Relaxed point defects in CsSn2P2Rb (Pmc21)

Each is one defect in a periodic cell, named by the atoms that it adds and removes. Nearby atoms may have rearranged, and its site needn't be the most stable one. Unless it was free, the lattice is the bulk crystal's, which may come from another functional.

One P vacancy (Cs8P15Rb8Sn16, charge +1), loosely relaxed in r2SCAN:
47
Lattice="-7.9771 0 8.0999 7.9771 0 8.0999 0 12.8312 0" pbc="T T T"
Cs 0.002 12.213 0.213
P -0.019 4.486 1.14
Sn 0 9.075 2.591
P -2.003 10.762 2.935
P 1.993 10.769 2.932
Rb -2.005 5.812 3.829
Rb 1.994 5.79 3.807
Cs 3.999 0.624 4.237
Cs -0.016 0.587 4.269
Cs -4.001 0.667 4.255
P -3.995 8.349 5.187
P 0.002 8.339 5.174
P 3.986 8.347 5.179
Sn -1.994 10.044 5.497
Sn 1.99 10.051 5.484
Sn -3.958 3.807 6.668
Sn 0.178 3.708 6.78
Sn 3.807 3.719 6.79
P -1.928 2.097 6.934
P 5.907 2.101 6.942
P -5.983 2.107 6.984
Rb -5.987 7.061 7.872
Rb -2.021 7.102 7.889
Rb 1.988 7.123 7.886
Rb 5.996 7.114 7.892
Cs 4.021 12.125 8.333
Cs -3.993 12.198 8.304
Cs -0.032 12.154 8.361
Sn 2.001 2.738 9.247
P -3.973 4.477 9.251
P 0.022 4.475 9.256
P 3.966 4.49 9.265
Sn -1.994 2.755 9.502
Sn 5.981 2.764 9.51
Sn -5.992 2.777 9.554
Sn -3.998 9.068 10.696
Sn -0.001 9.065 10.702
Sn 3.975 9.062 10.714
P -1.998 10.758 11.032
P 1.99 10.766 11.04
Rb -1.985 5.793 11.947
Rb 1.994 5.776 11.934
Cs 0.01 0.657 12.366
P -0.002 8.344 13.275
Sn -1.99 10.047 13.593
Sn 1.987 10.052 13.604
Sn -0.032 3.804 14.762

One Cs vacancy (Cs7P16Rb8Sn16, charge -1), loosely relaxed in r2SCAN:
47
Lattice="-7.9771 0 8.0999 7.9771 0 8.0999 0 12.8312 0" pbc="T T T"
P 0 4.531 1.135
Sn -0.008 9.124 2.599
P 1.994 10.758 3.046
P -2.007 10.756 3.051
Rb -1.978 5.773 3.797
Rb 1.982 5.788 3.792
Cs -0.002 0.646 4.1
Cs -4.016 0.626 4.298
Cs 4.015 0.624 4.296
P -4.005 8.248 5.125
P 3.997 8.265 5.134
P -0.004 8.297 5.176
Sn -2.032 9.959 5.572
Sn 2.015 9.97 5.569
Sn 0.007 3.668 6.596
Sn -3.939 3.783 6.612
Sn 3.938 3.784 6.6
P 5.997 2.186 6.946
P -2.02 2.02 7.022
P 2.027 2.016 7.027
P -5.996 2.181 6.953
Rb -6.004 7.084 7.859
Rb -1.992 7.062 7.866
Rb 1.986 7.063 7.859
Rb 5.997 7.084 7.857
Cs -0.006 12.206 8.335
Cs -4.334 12.206 8.357
Cs 4.331 12.199 8.357
P 0.003 4.486 9.145
P -3.961 4.541 9.181
P 3.964 4.542 9.17
Sn -5.96 2.841 9.507
Sn 5.958 2.839 9.502
Sn -1.993 2.807 9.566
Sn 1.997 2.806 9.569
Sn -4.028 9.064 10.676
Sn -0.01 9.064 10.654
Sn 4.012 9.065 10.674
P -2.019 10.741 11
P 2.002 10.738 11.001
Rb -1.984 5.763 11.893
Rb 1.977 5.757 11.891
Cs 0.001 0.422 12.673
P -0.006 8.332 13.223
Sn -2.019 10.003 13.566
Sn 2.018 9.994 13.566
Sn 0.004 3.874 14.741

One Rb vacancy (Cs8P16Rb7Sn16, charge -1), relaxed in r2SCAN:
47
Lattice="-7.9771 0 8.0999 7.9771 0 8.0999 0 12.8312 0" pbc="T T T"
Cs 0.007 12.184 0.23
P -0.033 4.542 1.089
Sn -0.026 9.147 2.498
P 1.993 10.807 2.931
P -2.008 10.845 2.952
Rb -2.026 5.776 3.801
Rb 1.994 5.751 4.021
Cs -4 0.642 4.299
Cs 0.016 0.611 4.315
Cs 3.975 0.628 4.307
P -0.021 8.332 5.024
P 4.005 8.332 5.022
P -3.981 8.36 5.201
Sn -1.966 10.038 5.487
Sn 1.994 9.959 5.478
Sn -3.979 3.75 6.636
Sn -0.014 3.727 6.702
Sn 4.015 3.726 6.717
P -2.01 2.024 7.019
P 1.998 2.04 6.972
P 6.009 2.022 7.019
P -5.978 2.073 7.052
Rb -5.981 7.045 7.846
Rb -1.642 7.048 7.839
Rb 5.627 7.051 7.837
Cs -3.993 12.188 8.328
Cs 0.019 12.167 8.329
Cs 3.973 12.175 8.332
P -3.947 4.536 9.197
P 0.007 4.36 9.279
P 3.993 4.353 9.295
Sn -2.044 2.745 9.577
Sn 1.995 2.666 9.551
Sn 6.052 2.744 9.576
Sn -5.983 2.887 9.586
Sn -3.966 9.15 10.596
Sn -0.048 9.098 10.726
Sn 4.025 9.096 10.72
P 1.992 10.749 11.033
P -1.987 10.852 11.057
Rb 1.995 6.003 11.606
Rb -1.957 5.775 11.903
Cs 0.018 0.636 12.406
P -0.007 8.367 13.309
Sn -2.027 10.039 13.589
Sn 1.999 10.059 13.598
Sn 0.004 3.75 14.73

One Sn vacancy (Cs8P16Rb8Sn15, charge -2), loosely relaxed in r2SCAN:
47
Lattice="-7.9771 0 8.0999 7.9771 0 8.0999 0 12.8312 0" pbc="T T T"
Cs -0.007 12.076 0.261
P -0.006 4.605 1.095
P -1.999 10.236 2.482
P 2.009 10.326 2.515
Rb -1.967 6.113 3.888
Rb 1.977 6.087 3.893
Cs 0.016 0.447 4.113
Cs -3.927 0.444 4.187
Cs 3.945 0.449 4.2
Sn -1.842 10.053 5.11
Sn 1.856 10.06 5.14
P -4.013 8.525 5.471
P 4.017 8.51 5.464
P 0.006 8.36 5.663
Sn -4.002 3.74 6.618
Sn -0.004 3.728 6.63
Sn 3.986 3.743 6.623
P -2.012 2.043 6.97
P 1.994 2.04 6.978
P 5.978 2.068 7.026
P -5.993 2.065 7.052
Rb 2.009 7.047 8.001
Rb -1.997 7.072 8.014
Rb -5.98 7.384 8.139
Cs -0.013 12.017 8.101
Rb 5.989 7.408 8.152
Cs -3.945 11.975 8.154
Cs 3.94 11.988 8.162
P -0.002 4.427 9.238
P -3.99 4.523 9.189
P 4.002 4.519 9.194
Sn -2.042 2.767 9.537
Sn 2.038 2.774 9.541
Sn -6.002 2.883 9.592
Sn 6.002 2.866 9.573
Sn 0.005 9.009 10.801
Sn -3.844 8.972 10.854
Sn 3.809 8.955 10.861
P -1.915 10.757 10.9
P 1.912 10.771 10.913
Rb 2.01 5.839 12.006
Rb -2.007 5.852 12.012
Cs 0.001 0.711 12.351
P 0.002 8.41 13.477
Sn -1.936 10.186 13.519
Sn 1.931 10.192 13.529
Sn -0.003 3.765 14.746

One Sn vacancy (Cs8P16Rb8Sn15, charge -1, atomic moments summing to 0.4 μB), loosely relaxed in r2SCAN:
47
Lattice="-7.9771 0 8.0999 7.9771 0 8.0999 0 12.8312 0" pbc="T T T"
Cs -0.002 12.113 0.269
P -0.007 4.6 1.114
P -2.017 10.246 2.491
P 2.024 10.325 2.523
Rb -1.961 6.073 3.9
Rb 1.99 6.062 3.903
Cs -3.956 0.482 4.192
Cs 0.03 0.497 4.166
Cs 3.961 0.468 4.197
Sn -1.848 9.984 5.063
Sn 1.893 10.033 5.11
P 4.039 8.509 5.447
P -4.03 8.545 5.451
P 0.019 8.39 5.704
Sn -4 3.763 6.637
Sn 3.994 3.767 6.634
Sn -0.003 3.756 6.657
P -5.991 2.083 7.031
P -2.005 2.06 6.953
P 1.993 2.062 6.951
P 5.978 2.08 7.021
Rb 2.007 7.035 8.019
Rb -1.999 7.051 8.025
Rb -5.976 7.333 8.117
Rb 5.985 7.346 8.115
Cs -0.003 11.994 8.091
Cs -3.962 12.033 8.179
Cs 3.945 12.035 8.158
P -3.991 4.513 9.214
P 3.994 4.511 9.216
P -0.002 4.408 9.266
Sn 2.042 2.749 9.524
Sn -2.049 2.752 9.528
Sn -6.011 2.869 9.582
Sn 6.002 2.859 9.575
Sn -0.008 8.983 10.802
Sn -3.831 8.97 10.853
Sn 3.799 8.979 10.874
P -1.907 10.747 10.893
P 1.895 10.756 10.897
Rb -1.998 5.82 12.002
Rb 1.988 5.799 11.996
Cs -0.017 0.758 12.335
P 0.004 8.404 13.475
Sn -1.918 10.197 13.511
Sn 1.901 10.208 13.513
Sn -0.006 3.783 14.757

One interstitial P atom (Cs8P17Rb8Sn16, charge +1), loosely relaxed in r2SCAN:
49
Lattice="-7.9771 0 8.0999 7.9771 0 8.0999 0 12.8312 0" pbc="T T T"
Cs -0.059 12.16 0.148
P -0.036 4.435 1.289
Sn -0.112 9 2.832
P -2.095 10.696 2.868
P 1.986 10.601 2.974
Rb 2.068 5.938 3.803
Rb -2.04 5.75 3.887
Cs 3.931 0.871 4.15
Cs -0.078 0.594 4.161
Cs -4.041 0.792 4.151
P -4.143 8.296 5.156
Sn 2.171 9.835 5.391
Sn -2.25 10.089 5.426
P -0.044 8.573 5.477
Sn 0.012 3.816 6.582
Sn -4.065 3.814 6.68
P -2.023 2.138 6.76
P 5.958 2.249 6.768
Sn 3.848 3.855 6.755
P -6.045 2.091 6.887
P 1.941 2.053 6.877
Rb -2.073 6.923 7.853
Rb 1.964 7.009 7.92
Rb -6.012 7.069 7.918
Rb 5.967 6.956 7.999
Cs -0.061 12.135 8.061
Cs -4.036 12.347 8.327
Cs 3.918 12.318 8.372
P -0.036 4.46 9.183
Sn -1.966 2.677 9.335
P -4.033 4.359 9.303
Sn 5.982 2.68 9.409
P 3.945 4.347 9.366
Sn -6.061 2.687 9.483
Sn 1.877 2.689 9.462
Sn -0.187 9.146 10.32
Sn -3.802 9.098 10.59
Sn 3.872 8.965 10.664
P -1.99 10.923 10.939
P 1.858 10.618 10.984
Rb 1.932 5.666 11.922
Rb -2.04 4.891 12.053
Cs 0.006 0.615 12.314
P -0.683 7.84 12.576
P -2.945 8.08 12.965
Sn -2.311 10.524 13.547
Sn 2.178 10.326 13.558
P -0.08 9.232 14.14
Sn 0.05 3.904 14.865

One interstitial P atom (Cs8P17Rb8Sn16, charge -1), loosely relaxed in r2SCAN:
49
Lattice="-7.9771 0 8.0999 7.9771 0 8.0999 0 12.8312 0" pbc="T T T"
Cs 0.005 12.257 0.257
P 0.012 5.12 0.673
P 0.006 3.52 2.075
Sn -0.01 9.071 2.555
P -2.006 10.759 2.919
P 1.997 10.75 2.915
Rb -1.979 5.741 3.77
Rb 1.98 5.738 3.77
Cs 0.003 0.662 4.271
Cs -4.038 0.535 4.401
Cs 4.045 0.529 4.395
P -0.002 8.284 5.127
P -3.981 8.386 5.172
P 3.978 8.368 5.159
Sn -1.936 10.029 5.467
Sn 1.942 10.019 5.464
Sn 0.004 3.789 6.721
Sn -4.041 3.802 6.761
Sn 4.057 3.796 6.754
P -6.034 2.134 7.04
P -2.011 2.099 6.984
P 2.018 2.099 6.981
P 6.048 2.13 7.049
Rb -1.988 6.919 7.84
Rb 1.993 6.905 7.835
Rb -5.82 7.307 7.85
Rb 5.821 7.303 7.856
Cs -3.94 12.034 8.282
Cs 3.932 12.049 8.28
Cs -0.003 12.279 8.331
P 0.004 4.454 9.34
P -4.044 4.372 9.358
P 4.056 4.367 9.353
Sn -5.698 2.336 9.612
Sn 5.714 2.333 9.625
Sn -1.986 2.723 9.577
Sn 1.994 2.724 9.576
Sn -0.002 9.049 10.625
Sn -3.977 9.058 10.699
Sn 3.969 9.064 10.709
P -1.979 10.749 10.996
P 1.972 10.754 10.999
Rb -2.016 5.744 11.954
Rb 2.026 5.749 11.951
Cs 0.003 0.668 12.404
P -0.004 8.31 13.2
Sn -1.954 10.036 13.54
Sn 1.942 10.043 13.541
Sn 0.007 3.863 14.633

One interstitial P atom (Cs8P17Rb8Sn16, charge -3), loosely relaxed in r2SCAN:
49
Lattice="-7.9771 0 8.0999 7.9771 0 8.0999 0 12.8312 0" pbc="T T T"
Cs 0.175 12.404 0.361
P -0.086 4.651 0.876
Sn 0.009 8.923 2.493
P 2 10.537 2.882
P -1.919 10.647 2.868
Rb -1.949 5.943 3.723
Rb 2.038 5.547 3.865
Cs -3.921 0.454 4.261
Cs 0.083 0.537 4.346
Cs 4.095 12.829 4.681
P 0.039 8.248 5.233
P -3.95 8.478 5.324
P 4.051 8.448 5.365
Sn 1.905 9.986 5.589
Sn -1.847 10.051 5.563
Sn -3.666 3.872 6.34
P -6.002 2.448 6.484
Sn 3.967 3.744 6.697
Sn -0.132 3.672 6.847
P 1.991 2.045 6.998
P 5.976 2.04 6.953
P -2.172 1.923 7.137
Rb 2.103 7.01 7.909
Rb 5.936 7.142 7.884
Rb -1.79 7.182 7.892
Rb -5.918 7.273 7.943
Cs -4.01 11.967 8.369
Cs 4.022 12.08 8.378
Cs -0.016 12.275 8.38
Sn -5.924 3.32 8.871
P -3.837 4.774 8.865
P 4.063 4.379 9.314
P 0.144 4.51 9.29
Sn 6.103 2.769 9.515
Sn 1.998 2.732 9.58
Sn -2.597 2.624 9.764
P -5.214 1.819 10.576
Sn 0.107 8.955 10.594
Sn 4.02 9.006 10.736
Sn -3.954 8.894 10.788
P -1.92 10.559 10.978
P 2.021 10.68 10.974
Rb -1.967 5.892 11.75
Rb 2.058 5.778 11.92
Cs -0.054 0.568 12.268
P 0.119 8.292 13.344
Sn -1.771 10.012 13.7
Sn 1.957 10.114 13.658
Sn -0.262 3.916 14.476

One interstitial P atom (Cs8P17Rb8Sn16, charge -4, atomic moments summing to 0.3 μB), loosely relaxed in r2SCAN:
49
Lattice="-7.9771 0 8.0999 7.9771 0 8.0999 0 12.8312 0" pbc="T T T"
Cs 0.181 12.39 0.321
P -0.102 4.61 1.056
Sn 0.063 8.902 2.486
P -1.904 10.615 2.845
P 2.012 10.541 2.898
Rb -1.955 5.999 3.737
Rb 1.987 5.365 3.914
Cs -3.941 0.481 4.284
Cs 0.085 0.536 4.313
Cs 4.092 0.131 4.649
P 0.076 8.249 5.242
P 4.056 8.436 5.37
P -3.959 8.533 5.351
Sn -1.798 10.056 5.537
Sn 1.939 10.002 5.615
P -6.024 2.716 6.332
Sn -3.606 3.997 6.396
Sn 4.054 3.784 6.69
P 2.008 2.117 6.919
P 6.022 2.092 6.942
Sn -0.156 3.706 6.91
P -2.192 1.954 7.073
Rb 2.092 6.917 7.927
Rb -1.799 7.119 7.893
Rb 5.959 7.147 7.913
Rb -5.925 7.155 7.914
Cs -3.922 11.786 8.262
Cs 4.055 12.18 8.384
Cs -0.004 12.37 8.383
Sn -5.954 3.302 8.814
P -3.843 4.718 9.043
P 0.123 4.402 9.413
P 4.109 4.366 9.371
Sn 2.066 2.71 9.545
Sn 6.112 2.73 9.652
Sn -2.701 2.467 9.764
P -5.299 1.512 10.245
Sn 0.102 8.963 10.573
Sn 3.993 9.014 10.737
Sn -3.964 8.885 10.797
P 2.009 10.7 10.945
P -1.922 10.566 10.98
Rb -1.99 5.911 11.754
Rb 2.045 5.734 11.979
Cs -0.053 0.682 12.249
P 0.118 8.323 13.346
Sn 1.925 10.153 13.643
Sn -1.795 10.033 13.688
Sn -0.37 4.059 14.507

One interstitial Cs atom (Cs9P16Rb8Sn16, charge +1), relaxed in r2SCAN:
49
Lattice="-7.9771 0 8.0999 7.9771 0 8.0999 0 12.8312 0" pbc="T T T"
Cs 0.059 12.361 0.179
P 0.046 4.332 0.981
Sn 0.075 8.995 2.673
P -2 10.674 2.826
P 2.032 10.713 2.886
Rb -1.989 5.817 3.623
Rb 1.985 5.711 3.703
Cs -3.975 0.568 4.135
Cs -0.01 0.572 4.133
Cs 4.009 0.571 4.093
P 0.018 8.341 5.224
P 4.047 8.365 5.194
P -4.009 8.375 5.267
Sn -1.978 10.066 5.423
Sn 2.04 10.053 5.476
Sn -3.968 3.691 6.447
Sn 3.847 3.6 6.486
Sn -0.018 3.693 6.452
P -5.894 1.916 6.815
P 1.911 1.926 6.82
P -1.993 1.995 6.78
P 5.984 2.047 6.776
Rb 6 6.135 7.172
Rb -6.008 6.931 7.791
Rb 2.011 6.922 7.782
Rb -1.995 7.04 7.781
Rb 5.932 9.218 8.045
Cs -3.972 12.095 8.174
Cs -0.011 12.115 8.184
Cs 3.924 12.372 8.281
P -3.972 4.404 9.013
P -0.015 4.403 9.022
P 3.954 4.359 9.075
Sn -1.997 2.685 9.328
Sn -5.901 2.676 9.376
Sn 1.926 2.694 9.38
Sn 5.977 2.697 9.361
P -1.998 10.435 10.526
Sn -4.121 8.867 10.647
Sn 0.134 8.879 10.642
Sn 3.896 8.991 10.809
P 1.955 10.725 10.998
Cs -1.987 5.708 11.65
Rb 2.027 5.724 11.807
Cs -0.027 0.59 12.191
Sn -1.99 10.165 13.089
P -0.051 8.368 13.292
Sn 1.933 10.077 13.593
Sn 0.156 3.595 14.587

One interstitial Rb atom (Cs8P16Rb9Sn16, charge +1), relaxed in r2SCAN:
49
Lattice="-7.9771 0 8.0999 7.9771 0 8.0999 0 12.8312 0" pbc="T T T"
Cs -0.069 12.345 0.277
P -0.07 3.801 1.941
Sn -0.077 9.123 2.561
P -2.029 10.858 2.873
P 1.861 10.873 2.881
Rb -2.023 5.847 3.814
Rb 1.899 5.792 3.862
Cs -0.084 0.843 4.224
Cs -4.111 0.615 4.331
Cs 3.938 0.595 4.33
P -0.076 8.442 5.138
P 3.815 8.442 5.13
P -3.984 8.453 5.16
Sn -2.007 10.189 5.443
Sn 1.857 10.183 5.45
Sn -4.114 3.926 6.57
Sn 3.99 3.914 6.572
Sn -0.087 3.925 6.674
P -2.104 2.231 6.942
P 1.947 2.245 6.931
P 6 2.242 6.911
P -6.158 2.279 6.882
Rb -2.063 7.14 7.756
Rb 1.904 7.135 7.777
Rb -6.042 7.217 7.808
Rb 5.861 7.231 7.794
Cs -4.049 12.184 8.231
Cs 3.897 12.196 8.237
Cs -0.069 12.422 8.329
P -4.147 4.603 9.162
P 4 4.598 9.163
P -0.08 4.637 9.266
Sn -5.762 2.558 9.503
Sn 5.62 2.557 9.531
Sn -2.133 2.921 9.477
Sn 1.968 2.926 9.475
Sn -0.07 9.139 10.56
Sn -4.188 9.153 10.646
Sn 4.002 9.149 10.673
P -2.113 10.762 10.944
P 1.953 10.779 10.956
Rb -2.279 6.23 11.605
Rb 2.141 6.176 11.667
Rb -0.119 3.507 12.355
Cs -0.076 0.102 12.561
P -0.074 8.346 13.135
Sn -2.101 10.024 13.503
Sn 1.937 10.037 13.518
Sn -0.09 4.038 15.569

One interstitial Sn atom (Cs8P16Rb8Sn17, charge +2), loosely relaxed in r2SCAN:
49
Lattice="-7.9771 0 8.0999 7.9771 0 8.0999 0 12.8312 0" pbc="T T T"
Cs -0.028 12.219 0.193
P -0.015 4.501 1.112
Sn -0.08 8.993 2.644
P -2.012 10.729 2.948
P 1.912 10.756 2.925
Rb -1.998 5.723 3.709
Rb 1.967 5.688 3.856
Cs -0.045 0.694 4.242
Cs 3.957 0.772 4.234
Cs -3.976 0.674 4.263
P -0.025 8.335 5.245
P -3.982 8.334 5.25
P 3.977 8.406 5.266
Sn 1.887 10.093 5.525
Sn -2.004 10.046 5.573
Sn -4.091 3.718 6.618
Sn 0.112 3.718 6.625
Sn 4.014 3.809 6.612
P -6.076 2.07 6.917
P -1.991 2.135 6.921
P 2.076 2.052 6.933
P 5.985 2.103 6.93
Rb -1.987 6.343 7.324
Rb 5.981 6.953 7.845
Rb 1.932 7.06 7.946
Rb -5.935 7.067 7.953
Cs 4.015 12.23 8.301
Cs 0.06 12.483 8.32
Cs -4.075 12.509 8.355
Sn -2.019 9.314 8.875
P 0.043 4.441 9.216
P -4.045 4.456 9.208
P 3.991 4.505 9.192
Sn -6.058 2.771 9.485
Sn -2.008 2.803 9.493
Sn 2.065 2.767 9.498
Sn 5.971 2.784 9.495
Sn 4.041 8.983 10.742
Sn -4.073 9.211 10.931
Sn 0.047 9.226 10.913
P -2.013 10.996 10.932
P 2.053 10.752 11.02
Rb -1.993 5.827 11.793
Rb 2.02 5.691 11.954
Cs 0.004 0.784 12.317
P -0.006 8.403 13.339
Sn -2.001 10.075 13.578
Sn 2.081 10.091 13.624
Sn -0.034 3.829 14.726

One interstitial Sn atom (Cs8P16Rb8Sn17, charge +1, atomic moments summing to 0.4 μB), relaxed in r2SCAN:
49
Lattice="-7.9771 0 8.0999 7.9771 0 8.0999 0 12.8312 0" pbc="T T T"
Cs -0.01 12.173 0.181
P -0.013 4.512 1.095
Sn -0.048 9.007 2.628
P -2.001 10.73 2.949
P 1.963 10.727 2.888
Rb -2.004 5.786 3.678
Rb 1.999 5.733 3.862
Cs -0.021 0.65 4.248
Cs 3.978 0.689 4.248
Cs -3.992 0.634 4.264
P -3.997 8.347 5.237
P 0.001 8.334 5.225
P 3.982 8.461 5.401
Sn -1.993 10.007 5.549
Sn 1.898 10.122 5.513
Sn -4.09 3.721 6.602
Sn 0.1 3.71 6.609
Sn 4.018 3.797 6.606
P 2.072 2.049 6.929
P -6.085 2.081 6.915
P -1.999 2.126 6.924
P 5.985 2.089 6.949
Rb -1.984 6.357 7.33
Rb 5.976 6.986 7.867
Rb -5.898 7.149 7.993
Rb 1.896 7.146 7.995
Cs 4.001 12.215 8.311
Cs 0.065 12.473 8.34
Cs -4.093 12.536 8.391
Sn -2.106 9.417 8.688
P -4.04 4.441 9.196
P 0.044 4.436 9.197
P 3.98 4.504 9.184
Sn -6.067 2.776 9.487
Sn -1.999 2.798 9.502
Sn 2.057 2.763 9.498
Sn 5.973 2.797 9.509
Sn 4.022 9.005 10.724
Sn -4.058 9.088 10.915
Sn 0.043 9.058 10.904
P -1.995 10.869 10.891
P 2.009 10.718 10.96
Rb -1.985 5.909 11.795
Rb 1.985 5.754 11.964
Cs -0.001 0.684 12.337
P 0.011 8.477 13.535
Sn -1.997 10.112 13.596
Sn 2.087 10.144 13.602
Sn -0.052 3.827 14.709

P in place of one Cs atom (Cs7P17Rb8Sn16, charge -2), loosely relaxed in r2SCAN:
48
Lattice="-7.9771 0 8.0999 7.9771 0 8.0999 0 12.8312 0" pbc="T T T"
P 0.049 4.584 1.067
Sn -1.811 2.903 1.868
Sn -0.035 9.085 2.571
P 2.016 10.682 2.94
P -2.031 10.711 3.054
Rb 2 5.711 3.781
Rb -1.933 5.814 3.866
Cs 0.061 0.483 4.128
Cs -3.972 0.647 4.228
Cs 4.047 0.636 4.24
P -3.988 8.229 5.201
P 3.982 8.249 5.154
P 0.006 8.262 5.16
Sn 1.98 9.96 5.477
Sn -2.001 9.937 5.586
P 6.135 2.54 6.437
Sn 0.081 3.66 6.619
Sn 3.96 3.923 6.639
Sn -3.819 3.864 6.665
P -5.93 2.321 6.838
P -1.955 2.013 6.943
P 2.145 2.023 6.946
Rb 6.003 7.013 7.845
Rb -1.926 6.962 7.892
Rb 2.01 6.997 7.853
Rb -5.9 7.104 7.916
P 6.42 1.227 8.113
Cs 3.985 11.777 8.305
Cs -4.362 12.29 8.318
Cs -0.002 12.261 8.392
P 0.088 4.405 9.214
P 4.107 4.39 9.215
P -3.903 4.45 9.276
Sn -6.032 2.786 9.421
Sn -1.92 2.713 9.533
Sn 2.099 2.695 9.512
Sn -3.983 8.995 10.682
Sn -0.003 9.03 10.659
Sn 4.011 8.99 10.756
P -2.013 10.709 10.965
P 2.005 10.679 11.056
Rb -1.953 5.689 11.918
Rb 2.076 5.724 11.854
Cs 0.051 0.276 12.88
P -0.01 8.29 13.221
Sn -2.016 9.97 13.539
Sn 2.01 9.939 13.607
Sn 0.183 4.146 14.654

P in place of one Cs atom (Cs7P17Rb8Sn16, charge -4), loosely relaxed in r2SCAN:
48
Lattice="-7.9771 0 8.0999 7.9771 0 8.0999 0 12.8312 0" pbc="T T T"
P -0.071 4.602 1.039
Sn 1.812 3.09 2.075
Sn -0.003 9 2.5
P -2.043 10.585 2.847
P 2.043 10.553 2.892
Rb -2.001 5.821 3.795
Cs -0.006 0.301 3.905
Rb 1.968 6.029 3.942
Cs -4.012 0.47 4.239
Cs 3.933 0.481 4.189
P -4 8.309 5.25
P 4.011 8.341 5.325
P -0.013 8.351 5.272
Sn -2.005 10.005 5.522
Sn 2.011 10.017 5.573
Sn -0.059 3.689 6.628
Sn 3.866 3.862 6.641
P -6.154 2.194 6.743
Sn -4.083 3.764 6.655
P 5.94 2.271 6.833
P -2.094 2.027 6.927
P 1.967 2.039 6.904
Rb -2.006 6.971 7.871
Rb 1.947 7.005 7.909
Rb -6.009 7.06 7.879
Rb 5.929 7.119 7.913
Cs -3.977 11.864 8.264
Cs 0.01 12.179 8.293
Cs 4.29 12.233 8.309
P -6.51 1.171 8.6
P -4.08 4.381 9.218
P -0.06 4.353 9.259
P 3.919 4.414 9.263
Sn 6.055 2.751 9.424
Sn -2.086 2.662 9.509
Sn 1.959 2.671 9.518
Sn 3.944 8.935 10.611
Sn -0.02 8.953 10.617
Sn -3.962 8.889 10.683
P -2.01 10.597 10.94
P 1.981 10.626 10.892
Rb -2.029 5.828 11.913
Rb 1.968 5.847 11.9
Cs -0.068 0.299 12.6
P -0.016 8.376 13.349
Sn 1.995 10.023 13.604
Sn -2.005 10.049 13.66
Sn -0.057 3.979 14.644

P in place of one Cs atom (Cs7P17Rb8Sn16, charge -3, atomic moments summing to 0.3 μB), loosely relaxed in r2SCAN:
48
Lattice="-7.9771 0 8.0999 7.9771 0 8.0999 0 12.8312 0" pbc="T T T"
P -0.067 4.599 1.046
Sn 1.818 3.084 2.072
Sn 0.002 8.984 2.563
P -2.036 10.595 2.841
P 2.032 10.582 2.924
Rb -2.005 5.742 3.802
Cs -0.021 0.372 3.937
Rb 1.961 5.982 3.949
Cs -4.014 0.531 4.234
Cs 3.93 0.545 4.186
P -4 8.3 5.238
P -0.021 8.336 5.267
P 4.012 8.333 5.306
Sn -2.008 10.017 5.47
Sn 2.002 10.019 5.549
Sn -0.058 3.688 6.626
Sn 3.865 3.862 6.645
P -6.143 2.194 6.737
Sn -4.078 3.766 6.661
P 5.942 2.278 6.824
P -2.094 2.025 6.933
P 1.967 2.041 6.913
Rb -2.008 6.95 7.872
Rb -6.008 7.036 7.875
Rb 1.943 6.983 7.915
Rb 5.928 7.11 7.919
Cs -3.99 11.823 8.251
Cs 0.006 12.21 8.284
Cs 4.309 12.257 8.294
P -6.49 1.166 8.592
P -4.078 4.388 9.223
P -0.064 4.357 9.255
P 3.922 4.423 9.264
Sn 6.05 2.755 9.415
Sn -2.089 2.66 9.514
Sn 1.959 2.681 9.523
Sn -3.973 8.898 10.737
Sn 3.952 8.925 10.663
Sn -0.018 8.955 10.651
P 1.988 10.637 10.887
P -2.01 10.614 10.958
Rb -2.038 5.758 11.914
Rb 1.966 5.788 11.899
Cs -0.071 0.377 12.579
P -0.013 8.353 13.316
Sn 1.989 10.029 13.547
Sn -1.992 10.051 13.615
Sn -0.046 3.977 14.655

P in place of one Rb atom (Cs8P17Rb7Sn16, charge -2), loosely relaxed in r2SCAN:
48
Lattice="-7.9771 0 8.0999 7.9771 0 8.0999 0 12.8312 0" pbc="T T T"
Cs -0.027 12.153 0.044
P -0.03 4.454 1.133
P 2.057 10.68 2.337
Sn 0.179 9.069 2.671
P -1.87 10.651 2.886
Rb -1.944 5.852 3.848
Rb 2.005 5.878 4.114
Cs 0.111 0.436 4.248
Cs 3.995 0.429 4.207
Cs -3.949 0.55 4.246
P 3.989 8.463 5.076
P -3.975 8.412 5.415
Sn -1.952 10.09 5.534
P 0.02 8.341 5.67
Sn 2.05 9.999 5.81
Sn -3.983 3.784 6.656
Sn 0.047 3.8 6.705
Sn 4.032 3.787 6.721
P -1.961 2.092 6.909
P 2.045 2.075 6.913
P 5.998 2.052 6.919
P -5.976 2.085 6.953
P 1.009 8.504 7.674
Rb 5.333 7.124 7.879
Rb -1.903 6.868 8.01
Rb -6.016 7.056 7.976
Cs -3.921 12.238 8.172
Cs 4.048 12.138 8.326
Cs 0.064 12.213 8.264
P 0.013 4.258 9.327
P -3.967 4.413 9.273
P 4.02 4.257 9.354
Sn -2.037 2.628 9.522
Sn 2.018 2.569 9.529
Sn 6.073 2.631 9.519
Sn -5.997 2.762 9.537
Sn 0.053 8.954 10.464
Sn -3.929 9.037 10.57
P -1.888 10.719 10.782
Sn 4.065 8.948 10.881
P 2.041 10.614 10.941
Rb 1.984 5.984 11.7
Rb -1.921 5.909 11.968
Cs 0.022 0.564 12.319
Sn -1.941 10.106 13.41
P -0.027 8.388 13.598
Sn 1.94 10.096 13.571
Sn 0.005 3.78 14.736
